Relaxed point defects in SbBiO4 (C2/c)

Each is one defect in a periodic cell, named by the atoms that it adds and removes. Nearby atoms may have rearranged, and its site needn't be the most stable one. Unless it was free, the lattice is the bulk crystal's, which may come from another functional.

One interstitial Sb atom (Bi10O40Sb11, charge +2, atomic moments summing to 0.8 μB), loosely relaxed in r2SCAN:
61
Lattice="7.4614 2.4584 -5.3029 -6.0274 7.3752 -0.0137 4.5934 7.3752 5.3303" pbc="T T T"
Sb 4.461 6.149 -5.287
O 3.425 9.586 -4.306
Bi 6.874 3.332 -3.929
O 4.766 2.299 -3.651
O 4.814 7.173 -3.567
O 8.046 5.363 -2.998
O 1.961 7.751 -2.786
Sb 3.723 3.652 -2.596
Sb 3.726 8.591 -2.628
O -0.502 6.839 -2.483
Sb 3.857 13.449 -2.516
O 5.554 4.352 -2.4
O 5.437 9.481 -2.307
O 8.814 7.526 -1.659
O 2.662 10.006 -1.706
O 2.714 5.06 -1.636
Bi 6.371 6.04 -1.346
Bi 0.35 8.404 -1.227
Bi 6.413 11.095 -1.189
O -1.94 5.05 -0.977
O 4.026 7.599 -0.908
O -1.995 9.975 -0.928
O 3.999 12.452 -0.851
O 7.213 9.315 -0.251
O 1.183 11.787 -0.267
O 7.349 14.463 -0.179
O 1.175 1.936 -0.11
O 1.193 6.773 -0.101
Sb 3.041 6.142 0.029
Sb 9.023 8.604 0
Sb 2.938 10.977 -0.022
Sb -3.037 8.585 0.072
O 4.847 5.401 0.215
O -1.262 7.745 0.22
O 4.863 15.421 0.248
O -1.33 2.661 0.328
Sb 0.438 3.732 0.335
O 4.779 10.318 0.364
O 1.952 9.542 0.936
O 2.306 4.543 1.032
O 7.977 12.138 1.042
O 1.997 14.591 1.012
Bi 5.676 8.496 1.242
Bi 5.755 13.718 1.154
Bi -0.347 11.098 1.339
Bi -0.468 6.306 1.575
O 3.014 11.993 1.69
O 3.273 7.107 1.761
O -2.64 9.559 1.786
O 6.648 10.075 2.414
O 0.463 12.814 2.414
O 0.455 7.973 2.539
Sb 2.3 8.63 2.687
Sb 2.258 13.538 2.711
O 4.115 9.335 2.828
Bi 4.889 11.368 2.855
O -1.831 11.747 3.021
O 1.281 10.076 3.652
O 1.234 14.91 3.712
Bi -1.028 13.585 3.888
O 2.559 7.619 4.385

O in place of one Bi atom (Bi9O41Sb10, charge +1), loosely relaxed in r2SCAN:
60
Lattice="7.4614 2.4584 -5.3029 -6.0274 7.3752 -0.0137 4.5934 7.3752 5.3303" pbc="T T T"
Sb 4.398 6.187 -5.278
O 7.125 4.748 -3.985
O 4.709 2.132 -3.587
O 4.752 7.122 -3.581
O 7.746 5.533 -3.03
O 1.934 7.789 -2.882
Sb 3.79 3.618 -2.673
Sb 3.71 8.609 -2.682
O -0.497 6.881 -2.454
O 5.506 9.382 -2.464
O 5.513 4.388 -2.293
O 2.665 5.031 -1.679
O 8.679 7.477 -1.689
O 2.681 9.941 -1.631
Bi 0.353 8.637 -1.467
Bi 0.543 3.613 -1.422
Bi 6.369 10.965 -1.305
Bi 6.238 6.096 -1.24
O 4.026 2.629 -0.969
O 4.067 7.493 -1.023
O 3.946 12.441 -1.037
O -1.954 5.062 -0.933
O 1.279 1.945 -0.352
O 1.218 6.969 -0.238
O 7.227 9.326 -0.203
O 1.197 11.833 -0.174
O 7.206 14.255 -0.172
Sb 2.974 6.151 -0.02
Sb -3.008 8.56 -0.004
Sb 9.024 8.553 0.021
Sb 2.986 11.03 0.004
O -1.185 7.886 0.193
O 4.787 10.253 0.207
O 4.779 15.119 0.194
O 4.779 5.363 0.255
O -0.944 3.146 0.41
O -3.968 7.069 0.888
O 1.975 4.725 0.966
O 1.96 9.67 1.046
O 8.143 12.045 0.989
O 1.976 14.49 0.957
Bi -0.347 6.241 1.278
Bi 5.63 8.59 1.328
Bi -0.31 11.096 1.378
Bi 5.625 13.529 1.36
O 3.326 7.214 1.634
O -2.792 9.629 1.679
O 3.342 12.08 1.679
O 6.548 10.281 2.382
O 0.502 7.847 2.474
O 0.516 12.707 2.522
Sb -3.66 11.11 2.641
Sb 2.315 8.577 2.684
Sb 2.303 13.484 2.664
O 4.119 9.346 2.879
O -1.917 11.891 2.874
O 1.308 14.921 3.618
O 1.401 10.007 3.73
Bi -1.085 13.539 4.127
O 2.601 7.45 4.298

O in place of one Bi atom (Bi9O41Sb10, charge -1), loosely relaxed in r2SCAN:
60
Lattice="7.4614 2.4584 -5.3029 -6.0274 7.3752 -0.0137 4.5934 7.3752 5.3303" pbc="T T T"
O 6.105 4.204 -4.034
O 4.688 7.136 -3.602
O 4.614 2.119 -3.534
O 1.944 7.809 -2.898
O 8.049 5.397 -2.843
Sb 3.699 3.649 -2.695
O 5.584 4.499 -2.664
Sb 3.737 8.616 -2.679
O 5.554 9.377 -2.479
O -0.493 6.899 -2.449
O 2.695 5.091 -1.711
O 2.737 9.99 -1.659
O 8.741 7.575 -1.637
Bi 0.414 8.636 -1.455
Bi 6.709 6.171 -1.391
Bi 6.391 11 -1.334
Bi 0.527 3.551 -1.206
O 4.059 2.724 -0.976
O -1.999 5.071 -0.954
O 4.039 7.614 -0.976
O 4.094 12.481 -0.957
O 1.28 1.933 -0.206
O 1.258 6.986 -0.248
O 7.227 9.365 -0.18
O 1.239 11.832 -0.232
O 7.165 14.258 -0.214
Sb 3.052 6.177 -0.039
Sb -2.988 8.607 -0.003
Sb 9.034 8.614 0.038
Sb 3.032 11.057 -0.011
Sb 8.955 13.548 0.027
O 4.837 5.375 0.103
O -1.155 7.906 0.149
O 4.826 10.284 0.221
O 4.793 15.195 0.241
O -1.28 2.933 0.491
O 2.033 4.762 0.944
O -3.88 7.063 0.873
O 2.001 14.486 0.918
O 2.017 9.663 0.997
O 7.984 12.059 0.965
Bi -0.336 6.251 1.232
Bi 5.614 8.623 1.342
Bi -0.404 11.187 1.317
Bi 5.607 13.521 1.353
O 3.36 7.222 1.654
O -2.628 9.668 1.672
O 3.316 12.103 1.678
O 0.52 7.83 2.438
O 6.479 10.301 2.463
O 0.484 12.779 2.494
Sb 2.322 3.692 2.643
Sb 2.315 8.607 2.662
Sb 2.295 13.51 2.662
O 4.104 9.374 2.925
O -1.959 11.94 2.851
O 1.346 14.976 3.601
O 1.305 10.005 3.672
Bi -1.113 13.566 4.11
O 2.592 7.51 4.304

O in place of one Bi atom (Bi9O41Sb10, charge -3), loosely relaxed in r2SCAN:
60
Lattice="7.4614 2.4584 -5.3029 -6.0274 7.3752 -0.0137 4.5934 7.3752 5.3303" pbc="T T T"
O 4.567 7.053 -3.566
O 1.893 7.83 -2.912
Sb 3.746 3.636 -2.689
Sb 3.704 8.587 -2.658
O 8.269 5.014 -2.583
Sb 3.78 13.479 -2.626
O 5.547 4.224 -2.466
O 5.504 9.372 -2.473
O -0.511 6.89 -2.44
O 2.691 5.078 -1.705
Bi 6.524 5.901 -1.749
O 8.764 7.543 -1.681
O 2.706 9.922 -1.597
Bi 0.353 8.665 -1.485
Bi 6.37 10.988 -1.323
Bi 0.477 3.533 -1.176
O 4.009 7.58 -0.977
O 3.988 2.665 -0.95
O -2.091 5.142 -0.94
O 4.213 12.481 -0.857
O 1.249 6.975 -0.259
O 1.242 1.898 -0.194
O 7.215 9.324 -0.216
O 1.231 11.853 -0.188
O 7.148 14.231 -0.207
Sb 3.032 6.143 -0.029
Sb -3.021 8.592 0.015
Sb 9.012 8.56 0.013
Sb 3.019 11.077 -0.011
Sb 8.953 13.526 0.02
O -1.188 7.884 0.13
O -1.346 2.794 0.247
O 4.825 5.406 0.167
O 4.81 10.254 0.23
O 4.778 15.15 0.233
O -3.904 7.034 0.891
O 7.966 12.028 0.95
O -0.536 3.806 0.955
O 2.049 4.707 0.974
O 2.02 9.679 1.022
O 1.989 14.491 0.954
Bi -0.327 6.256 1.234
Bi 5.659 8.599 1.341
Bi -0.38 11.187 1.28
Bi 5.6 13.484 1.367
O 3.315 7.194 1.66
O -2.605 9.622 1.705
O 3.303 12.101 1.703
O 9.205 9.455 1.757
O 0.512 7.865 2.448
O 6.523 10.263 2.45
O 0.462 12.765 2.5
Sb 2.313 8.602 2.669
Sb 2.267 13.514 2.669
O 4.114 9.319 2.911
O -1.941 11.902 2.87
O 1.296 14.966 3.609
O 1.292 10.014 3.654
Bi -1.122 13.535 4.113
O 2.569 7.489 4.312

O in place of one Bi atom (Bi9O41Sb10, charge -5), loosely relaxed in r2SCAN:
60
Lattice="7.4614 2.4584 -5.3029 -6.0274 7.3752 -0.0137 4.5934 7.3752 5.3303" pbc="T T T"
Sb 4.426 6.171 -5.302
O 1.082 9.922 -4.02
O 4.759 7.057 -3.521
O 8.056 5.378 -2.96
O 2.043 7.74 -2.836
Sb 3.641 3.725 -2.67
Sb 3.809 8.566 -2.635
O -0.48 6.991 -2.517
O 5.572 9.382 -2.462
O 5.48 4.247 -2.414
Bi 0.435 9.256 -2.198
O 2.74 5.241 -1.758
O 8.709 7.58 -1.685
O 2.789 9.984 -1.67
Bi 6.461 5.949 -1.649
Bi 6.348 11.007 -1.324
O -1.991 5.178 -0.959
O 4.059 12.439 -0.961
O 3.846 2.822 -0.916
Bi 0.314 3.455 -0.945
O 4.104 7.629 -0.921
O 1.233 11.804 -0.289
O 1.236 1.731 -0.239
O 1.307 7.028 -0.24
O 7.187 9.36 -0.191
O 7.235 14.35 -0.085
Sb 3.028 6.206 -0.012
Sb -2.936 8.633 -0.008
Sb 8.978 8.562 0.004
Sb 3.009 11.061 0.012
O -1.111 8.052 0.129
O -1.345 2.867 0.238
O 4.821 5.453 0.213
O 4.801 10.26 0.234
O 4.693 15.052 0.209
O 2.06 4.709 0.916
O -3.696 6.962 0.851
O 7.971 7.125 0.928
O 7.976 12.057 0.942
Bi -0.285 6.382 1.046
O 2.035 9.702 1.047
Bi 5.671 8.641 1.428
Bi -0.431 11.273 1.45
Bi 5.654 13.486 1.435
O 3.318 7.257 1.684
O -2.709 9.579 1.72
O 3.336 12.126 1.672
O 9.029 9.467 1.798
O 0.496 7.85 2.453
O 6.42 10.381 2.468
O 0.558 12.796 2.497
Sb 2.312 3.697 2.658
Sb 2.283 8.624 2.685
Sb 2.32 13.562 2.655
O -1.982 11.866 2.894
O 4.075 9.375 2.963
O 1.223 10.043 3.635
O 1.384 15.042 3.58
O 2.508 7.528 4.341
Bi -1.118 14.039 4.839

O in place of one Bi atom (Bi9O41Sb10, charge -2, atomic moments summing to 0.9 μB), loosely relaxed in r2SCAN:
60
Lattice="7.4614 2.4584 -5.3029 -6.0274 7.3752 -0.0137 4.5934 7.3752 5.3303" pbc="T T T"
O 4.622 7.075 -3.571
O 1.91 7.823 -2.905
Sb 3.758 3.642 -2.686
O 8.138 5.115 -2.748
Sb 3.713 8.6 -2.664
O 5.529 4.295 -2.459
O 5.519 9.374 -2.474
O -0.504 6.884 -2.436
O 2.68 5.075 -1.7
O 8.741 7.537 -1.678
Bi 6.424 5.94 -1.583
O 2.714 9.951 -1.62
Bi 0.335 8.675 -1.5
Bi 0.52 3.525 -1.257
Bi 6.368 10.987 -1.317
O 4 2.666 -0.957
O 4.029 7.57 -0.986
O -2.05 5.115 -0.928
O 4.094 12.454 -0.934
O 1.246 6.998 -0.253
O 1.247 1.901 -0.229
O 7.222 9.335 -0.208
O 1.223 11.827 -0.196
O 7.16 14.236 -0.202
Sb 3.016 6.154 -0.031
Sb -3.022 8.594 0.006
Sb 9.017 8.556 0.018
Sb 3.009 11.047 0.011
Sb 8.957 13.528 0.035
O -1.179 7.908 0.143
O 4.815 5.397 0.18
O 4.812 10.258 0.229
O 4.779 15.138 0.227
O -1.293 2.787 0.254
O -3.902 7.04 0.887
O 2.028 4.729 0.971
O 2.004 9.661 1.03
O 7.974 12.043 0.961
O 1.986 14.49 0.959
O -0.485 3.638 1.062
Bi -0.322 6.279 1.229
Bi 5.668 8.588 1.329
Bi -0.392 11.165 1.311
Bi 5.621 13.499 1.379
O 3.323 7.191 1.656
O -2.64 9.638 1.693
O 3.311 12.091 1.7
O 9.228 9.469 1.758
O 6.53 10.265 2.435
O 0.509 7.853 2.457
O 0.475 12.743 2.51
Sb 2.321 8.586 2.675
Sb -3.702 11.045 2.655
Sb 2.277 13.502 2.674
O 4.122 9.323 2.889
O -1.949 11.897 2.874
O 1.309 14.952 3.611
O 1.329 9.998 3.683
Bi -1.118 13.536 4.114
O 2.582 7.477 4.31

O in place of one Bi atom (Bi9O41Sb10, charge -4, atomic moments summing to 0.8 μB), loosely relaxed in r2SCAN:
60
Lattice="7.4614 2.4584 -5.3029 -6.0274 7.3752 -0.0137 4.5934 7.3752 5.3303" pbc="T T T"
Sb 4.446 6.161 -5.298
O 1.136 9.872 -3.976
O 4.737 7.082 -3.534
O 8.066 5.376 -2.953
O 2 7.795 -2.885
Sb 3.669 3.726 -2.669
Sb 3.792 8.582 -2.632
O -0.483 6.986 -2.502
O 5.552 9.412 -2.487
O 5.515 4.222 -2.415
Bi 0.355 9.102 -2.01
O 2.75 5.249 -1.769
Bi 6.462 5.942 -1.654
O 8.708 7.586 -1.679
O 2.746 9.979 -1.662
Bi 6.356 11.015 -1.327
Bi 0.321 3.465 -0.965
O -2.011 5.187 -0.953
O 4.064 12.448 -0.962
O 3.885 2.786 -0.935
O 4.087 7.642 -0.929
O 1.217 1.744 -0.252
O 1.292 7.051 -0.263
O 1.232 11.833 -0.257
O 7.207 9.381 -0.183
O 7.228 14.311 -0.104
Sb 3.021 6.218 -0.019
Sb -2.97 8.636 -0.002
Sb 8.986 8.562 0.002
Sb 3.005 11.067 0.01
O -1.145 8.022 0.127
O 4.807 5.45 0.201
O 4.804 10.275 0.225
O 4.714 15.054 0.215
O -1.32 2.875 0.251
O 2.046 4.736 0.919
O -3.81 6.993 0.866
O 7.993 12.06 0.946
O 7.977 7.146 0.95
O 2.03 9.708 1.047
Bi -0.278 6.373 1.07
Bi 5.671 8.653 1.411
Bi -0.437 11.284 1.441
Bi 5.651 13.461 1.444
O 3.317 7.257 1.682
O -2.696 9.621 1.703
O 3.333 12.143 1.676
O 9.135 9.486 1.781
O 0.512 7.843 2.466
O 6.458 10.37 2.46
O 0.52 12.822 2.521
Sb 2.311 3.712 2.661
Sb 2.297 8.629 2.685
Sb 2.303 13.561 2.662
O 4.083 9.39 2.944
O -1.986 11.913 2.907
O 1.241 10.04 3.642
O 1.37 15.036 3.59
O 2.563 7.515 4.353
Bi -1.087 13.86 4.652

O in place of one Sb atom (Bi10O41Sb9, charge +1, atomic moments summing to 1.7 μB), loosely relaxed in r2SCAN:
60
Lattice="7.4614 2.4584 -5.3029 -6.0274 7.3752 -0.0137 4.5934 7.3752 5.3303" pbc="T T T"
O 3.184 9.579 -4.414
Bi 6.909 3.74 -3.911
O 4.729 7.238 -3.669
O 4.743 2.308 -3.628
O 1.936 7.847 -2.859
O 7.984 5.338 -2.823
Sb 3.714 3.739 -2.637
Sb 3.709 13.545 -2.585
O 5.492 4.622 -2.515
O -0.517 6.881 -2.523
Sb 3.721 8.546 -2.549
O 5.476 9.403 -2.469
O 2.729 5.137 -1.669
O 8.761 7.633 -1.687
O 2.766 10.069 -1.728
Bi 0.092 3.842 -1.56
Bi 6.377 11.022 -1.332
Bi 6.466 6.135 -1.245
Bi 0.134 8.474 -1.228
O -1.958 5.084 -1.037
O -1.628 10.139 -1.019
O 4.056 7.548 -0.9
O 3.972 12.556 -0.837
O 1.234 6.862 -0.19
O 7.243 9.362 -0.165
O 1.237 11.806 -0.187
O 7.279 14.362 -0.216
O 1.454 1.731 -0.051
Sb 9.057 8.63 0.012
Sb 3.028 11.012 -0.007
Sb 3.019 6.107 0.051
O -1.245 7.725 0.141
O -1.162 2.964 0.162
O 4.845 5.392 0.237
O 4.826 10.271 0.231
O 4.85 15.281 0.189
O -3.678 8.367 0.536
O 2.069 14.463 0.865
O 2.078 4.621 0.98
O 2.019 9.589 0.958
O 8.02 12.117 0.979
Bi -0.405 11.047 1.245
Bi -0.418 6.213 1.303
Bi 5.735 13.638 1.271
Bi 5.72 8.671 1.389
O 3.309 7.131 1.761
O 3.356 11.952 1.788
O -2.494 9.694 1.966
O 0.513 12.698 2.417
O 0.479 7.839 2.476
O 6.531 10.305 2.543
Sb 2.302 13.458 2.569
Sb 2.283 8.589 2.666
O 4.104 9.353 2.921
O -1.909 11.782 2.89
O 1.182 14.93 3.341
O 1.305 10.054 3.621
Bi -1.083 13.496 3.893
O 2.581 7.636 4.395
Sb 1.579 11.068 5.312

O in place of one Sb atom (Bi10O41Sb9, charge +3, atomic moments summing to 3.4 μB), loosely relaxed in r2SCAN:
60
Lattice="7.4614 2.4584 -5.3029 -6.0274 7.3752 -0.0137 4.5934 7.3752 5.3303" pbc="T T T"
O 3.046 9.508 -4.253
Bi 7.055 3.768 -3.929
O 4.737 7.211 -3.659
O 4.804 2.267 -3.639
O 1.862 7.74 -2.851
O 7.923 5.375 -2.775
Sb 3.767 3.691 -2.715
Sb 9.656 6.227 -2.576
Sb 3.702 8.524 -2.607
O 5.363 9.557 -2.577
O 5.523 4.599 -2.496
O -0.517 6.947 -2.517
O 2.792 4.947 -1.558
O 8.65 7.59 -1.622
O 2.435 9.834 -1.583
Bi 0.272 3.745 -1.42
Bi 0.446 8.437 -1.348
Bi 6.417 11.003 -1.269
Bi 6.453 6.18 -1.189
O -0.941 10.258 -1.186
O 4.016 12.336 -1.082
O -1.919 5.099 -1.015
O 4.051 7.515 -0.967
O 1.296 6.87 -0.234
O 7.232 14.268 -0.196
O 7.217 9.37 -0.143
O 1.255 11.857 -0.143
O 1.329 2.164 -0.042
Sb 9.023 8.623 0.031
Sb 3.003 10.998 0.025
Sb 3.073 6.082 0.071
O -0.975 8.13 0.109
O -3.344 9.484 0.108
O 4.764 15.135 0.146
O -1.158 2.952 0.183
O 4.783 10.218 0.206
O 4.871 5.371 0.285
O 1.95 4.743 1.032
O 1.961 9.639 1.041
O 8.033 12.096 0.978
O 1.99 14.528 0.956
Bi -0.463 6.363 1.23
Bi 5.616 13.511 1.218
Bi -0.289 11.006 1.269
Bi 5.678 8.606 1.412
O -2.949 9.612 1.397
O 3.34 7.181 1.717
O 3.406 12.086 1.675
O 0.503 7.789 2.527
O 0.536 12.648 2.481
O 6.642 10.157 2.614
Sb 2.306 13.461 2.609
Sb 2.304 8.576 2.706
O -1.976 11.679 2.845
O 4.12 9.367 2.927
O 1.056 14.754 3.538
O 1.294 10.009 3.658
Bi -1.112 13.403 3.931
O 2.61 7.555 4.38
Sb 1.59 11.075 5.3

O in place of one Sb atom (Bi10O41Sb9, charge -1, atomic moments summing to 1.7 μB), loosely relaxed in r2SCAN:
60
Lattice="7.4614 2.4584 -5.3029 -6.0274 7.3752 -0.0137 4.5934 7.3752 5.3303" pbc="T T T"
Sb 4.461 6.122 -5.294
O 3.179 9.581 -4.463
Bi 6.944 3.727 -3.855
O 4.748 7.259 -3.676
O 4.735 2.283 -3.588
O 1.973 7.861 -2.893
O 8.016 5.35 -2.817
Sb 3.733 8.561 -2.557
Sb 3.765 13.53 -2.58
Sb 3.748 3.737 -2.543
O 5.516 4.677 -2.522
O -0.553 6.877 -2.507
O 5.489 9.405 -2.463
O 2.7 5.178 -1.685
O 8.79 7.621 -1.689
O 2.803 10.097 -1.742
Bi 0.125 3.81 -1.533
Bi 6.34 11.052 -1.349
Bi 6.525 6.13 -1.225
Bi 0.045 8.551 -1.247
O -1.955 5.049 -1.032
O 4.047 7.577 -0.905
O -1.697 10.21 -0.941
O 3.983 12.568 -0.806
O 1.226 6.88 -0.191
O 7.266 9.364 -0.171
O 1.23 11.769 -0.225
O 7.29 14.325 -0.222
O 1.274 1.695 -0.121
Sb 2.993 6.138 0.038
Sb 9.08 8.626 0.013
Sb 3.027 11.012 0.015
O -1.144 2.935 0.182
O 4.821 5.431 0.222
O -1.222 7.764 0.194
O 4.833 10.277 0.23
O 4.868 15.292 0.216
O -3.727 8.362 0.38
O 2.081 14.444 0.829
O 2.108 4.608 0.971
O 2.03 9.581 0.965
O 8.047 12.108 1.032
Bi -0.632 10.973 1.134
Bi -0.388 6.231 1.283
Bi 5.727 13.654 1.303
Bi 5.776 8.665 1.399
O 3.303 7.145 1.752
O 3.358 11.956 1.788
O -2.462 9.689 2.023
O 0.511 12.587 2.373
O 0.483 7.842 2.489
O 6.544 10.312 2.544
Sb 2.262 13.448 2.569
Sb 2.288 8.589 2.672
O 4.108 9.36 2.914
O -1.91 11.884 2.87
O 1.098 14.815 3.33
O 1.315 10.017 3.662
Bi -0.961 13.51 3.884
O 2.598 7.628 4.396

O in place of one Sb atom (Bi10O41Sb9, charge -3), loosely relaxed in r2SCAN:
60
Lattice="7.4614 2.4584 -5.3029 -6.0274 7.3752 -0.0137 4.5934 7.3752 5.3303" pbc="T T T"
Sb 4.508 6.071 -5.29
O 2.98 9.411 -4.39
Bi 7.256 3.714 -3.81
O 4.764 7.215 -3.69
O 4.783 2.233 -3.581
O 7.945 5.501 -2.797
Sb 3.622 8.572 -2.762
O 1.937 7.574 -2.737
Sb 3.852 3.724 -2.57
O 5.531 4.754 -2.599
O -0.584 6.85 -2.489
O 5.429 9.417 -2.502
O 8.8 7.665 -1.673
O 2.68 10.035 -1.734
O 2.732 5.077 -1.634
Bi 0.375 3.689 -1.298
Bi 6.401 6.208 -1.294
Bi 0.109 8.55 -1.32
Bi 6.365 10.95 -1.294
O -2.022 5.066 -1.026
O 4.04 7.585 -1.038
O -1.459 10.292 -0.994
O 4.031 12.439 -1.026
O 1.208 11.818 -0.262
O 1.235 6.926 -0.184
O 7.273 14.147 -0.202
O 1.207 2.062 -0.068
O 7.288 9.38 -0.138
Sb 3.016 6.208 -0.018
Sb 9.112 8.619 0.035
Sb 3.014 11.017 -0.025
O -1.137 2.885 0.179
O 4.844 5.489 0.242
O -1.168 7.912 0.217
O -3.387 9.449 0.221
O 4.822 10.266 0.244
O 4.847 15.171 0.232
O 2.047 14.489 0.846
O 2.065 4.736 0.957
O 2.015 9.624 0.997
O 8.063 12.04 1.023
Bi -0.476 11.028 1.133
Bi -0.445 6.292 1.235
Bi 5.647 13.52 1.343
Bi 5.821 8.592 1.51
O -3.187 9.473 1.634
O 3.302 12.062 1.644
O 3.356 7.207 1.691
O 0.517 12.505 2.413
O 0.535 7.784 2.519
O 6.634 10.265 2.594
Sb 2.218 13.457 2.589
Sb 2.296 3.784 2.679
Sb 2.334 8.581 2.685
O -1.9 11.736 2.829
O 4.159 9.366 2.929
O 1.054 14.829 3.33
O 1.331 9.957 3.677
Bi -0.776 13.498 4.109
O 2.661 7.582 4.392

O in place of one Sb atom (Bi10O41Sb9, charge -5), loosely relaxed in r2SCAN:
60
Lattice="7.4614 2.4584 -5.3029 -6.0274 7.3752 -0.0137 4.5934 7.3752 5.3303" pbc="T T T"
O 3.065 9.458 -4.375
Bi 7.412 3.73 -4.04
O 4.688 2.19 -3.565
O 4.69 7.19 -3.646
O 8.008 5.437 -2.82
O 1.837 7.664 -2.777
Sb 3.583 8.584 -2.743
Sb 3.806 3.736 -2.598
O 5.536 4.643 -2.583
O -0.655 6.853 -2.561
Sb 3.766 13.598 -2.579
O 5.425 9.373 -2.502
O 2.695 5.125 -1.672
O 8.733 7.647 -1.689
O 2.687 10.079 -1.732
Bi 0.008 8.595 -1.425
Bi 6.24 11.016 -1.41
Bi 6.409 6.092 -1.312
Bi 0.441 3.615 -1.237
O -2.192 5.171 -1.006
O 3.939 7.629 -1.021
O -1.692 10.239 -0.97
O 3.934 12.588 -0.816
O 1.132 6.918 -0.257
O 1.147 11.772 -0.261
O 1.22 2.042 -0.196
O 7.194 14.18 -0.204
O -1.56 7.599 -0.109
O 7.242 9.419 -0.148
Sb 2.94 6.225 -0.027
Sb 9.048 8.638 0.001
Sb 2.95 11.035 0.01
Sb 9.033 13.498 0.023
O -1.221 2.978 0.185
O 4.746 5.484 0.184
O 4.775 10.303 0.196
O 4.796 15.223 0.244
O 8.021 7.09 0.798
O -0.686 8.492 0.79
O 1.998 4.765 0.982
O 1.995 9.589 0.988
O 8.037 12.072 1.011
Bi -0.787 10.979 1.18
Bi -0.389 6.296 1.274
Bi 5.551 13.534 1.321
Bi 5.814 8.62 1.46
O 3.284 7.226 1.662
O 3.198 12.02 1.708
O -2.622 9.739 1.983
O 0.415 12.57 2.412
O 6.577 10.333 2.495
Sb 2.128 13.469 2.558
O 0.608 7.662 2.695
Sb 2.318 8.61 2.698
O 4.12 9.388 2.877
O -1.994 12.064 2.88
O 1.034 14.932 3.227
O 1.283 9.994 3.655
Bi -0.809 13.557 4.073
O 2.672 7.612 4.419

O in place of one Sb atom (Bi10O41Sb9, charge +2, atomic moments summing to 0.9 μB), loosely relaxed in r2SCAN:
60
Lattice="7.4614 2.4584 -5.3029 -6.0274 7.3752 -0.0137 4.5934 7.3752 5.3303" pbc="T T T"
Bi 6.835 3.749 -3.948
O 4.744 2.373 -3.662
O 4.701 7.212 -3.635
O 1.946 7.889 -2.892
O 7.949 5.311 -2.834
Sb 3.646 3.758 -2.679
Sb 9.693 6.153 -2.564
O 5.486 4.539 -2.487
O -0.549 6.938 -2.468
Sb 3.73 8.508 -2.478
O 5.468 9.382 -2.444
O 2.698 5.178 -1.709
O 2.767 10.063 -1.728
Bi 0.052 3.855 -1.616
O 8.694 7.592 -1.647
Bi 6.44 6.108 -1.258
Bi 6.362 11.041 -1.348
Bi 0.255 8.537 -1.209
O 4.284 2.827 -1.009
O -1.991 5.147 -0.99
O -3.457 8.652 -0.974
O 4.047 7.539 -0.826
O 3.932 12.583 -0.82
O 1.236 6.852 -0.186
O 7.206 9.388 -0.172
O 1.222 11.827 -0.152
O 7.228 14.382 -0.22
Sb 9.003 8.649 0.018
Sb 3.006 11.033 -0.007
Sb 2.993 6.056 0.072
O -1.213 2.978 0.153
O 4.815 5.329 0.221
O -1.133 7.835 0.233
O 4.802 10.315 0.229
O 4.778 15.275 0.217
O -3.288 8.15 0.633
O -4.105 7.139 0.818
O 2.028 4.572 0.974
O 8.002 7.215 1.015
O 2.025 9.585 0.954
O 7.977 12.139 0.957
Bi -0.402 6.209 1.319
Bi 5.632 8.654 1.292
Bi 5.726 13.658 1.288
Bi -0.37 11.084 1.361
O 3.283 7.097 1.781
O 3.316 11.975 1.815
O -2.477 9.71 2.017
O 0.481 7.818 2.512
O 6.488 10.281 2.503
O 0.487 12.802 2.466
Sb 2.298 13.498 2.613
Sb 2.262 8.589 2.664
O 4.09 9.328 2.93
O -1.965 11.805 2.888
O 1.292 10.084 3.605
O 0.957 14.94 3.613
Bi -1.234 13.519 3.905
O 2.566 7.624 4.388
Sb 1.534 11.105 5.301

O in place of one Sb atom (Bi10O41Sb9, charge +4, atomic moments summing to 2.5 μB), loosely relaxed in r2SCAN:
60
Lattice="7.4614 2.4584 -5.3029 -6.0274 7.3752 -0.0137 4.5934 7.3752 5.3303" pbc="T T T"
O 3.057 9.458 -4.25
Bi 7.017 3.747 -3.955
O 4.819 2.322 -3.677
O 4.751 7.17 -3.62
O 1.847 7.798 -2.895
O 7.895 5.37 -2.794
Sb 3.754 3.706 -2.721
Sb 9.638 6.195 -2.603
Sb 3.712 8.529 -2.609
O 5.386 9.552 -2.563
O 5.506 4.603 -2.499
O -0.548 6.994 -2.501
O 2.776 4.951 -1.558
O 8.67 7.573 -1.613
O 2.446 9.816 -1.535
Bi 0.294 3.735 -1.416
Bi 0.478 8.458 -1.336
Bi 6.433 11.014 -1.263
Bi 6.441 6.196 -1.241
O -0.896 10.26 -1.201
O 4.012 12.334 -1.099
O -1.953 5.148 -0.98
O 4.056 7.516 -0.964
O 1.311 6.884 -0.232
O 1.257 11.875 -0.156
O 7.223 14.267 -0.191
O 7.237 9.376 -0.143
O 1.328 2.157 -0.028
Sb -3.001 3.704 -0.012
Sb 9.034 8.612 0.031
Sb 3.011 11.019 0.034
Sb 3.08 6.081 0.068
O -3.366 9.435 0.102
O 4.781 15.13 0.139
O -1.164 2.945 0.162
O -0.912 8.21 0.182
O 4.795 10.245 0.223
O 4.875 5.36 0.266
O 1.936 4.75 1.023
O 7.985 12.128 0.994
O 1.99 14.559 0.99
O 1.95 9.659 1.063
Bi -0.452 6.387 1.235
Bi -0.273 10.981 1.187
Bi 5.613 13.516 1.26
Bi 5.685 8.607 1.4
O -2.961 9.604 1.369
O 3.362 7.155 1.741
O 3.38 12.104 1.693
O 0.516 12.596 2.475
O 0.534 7.775 2.556
O 6.65 10.138 2.633
Sb 2.28 13.477 2.634
Sb 2.325 8.586 2.717
O -1.96 11.629 2.794
O 4.132 9.37 2.912
O 0.899 14.731 3.495
O 1.3 9.987 3.692
Bi -1.136 13.327 3.884
O 2.683 7.539 4.386
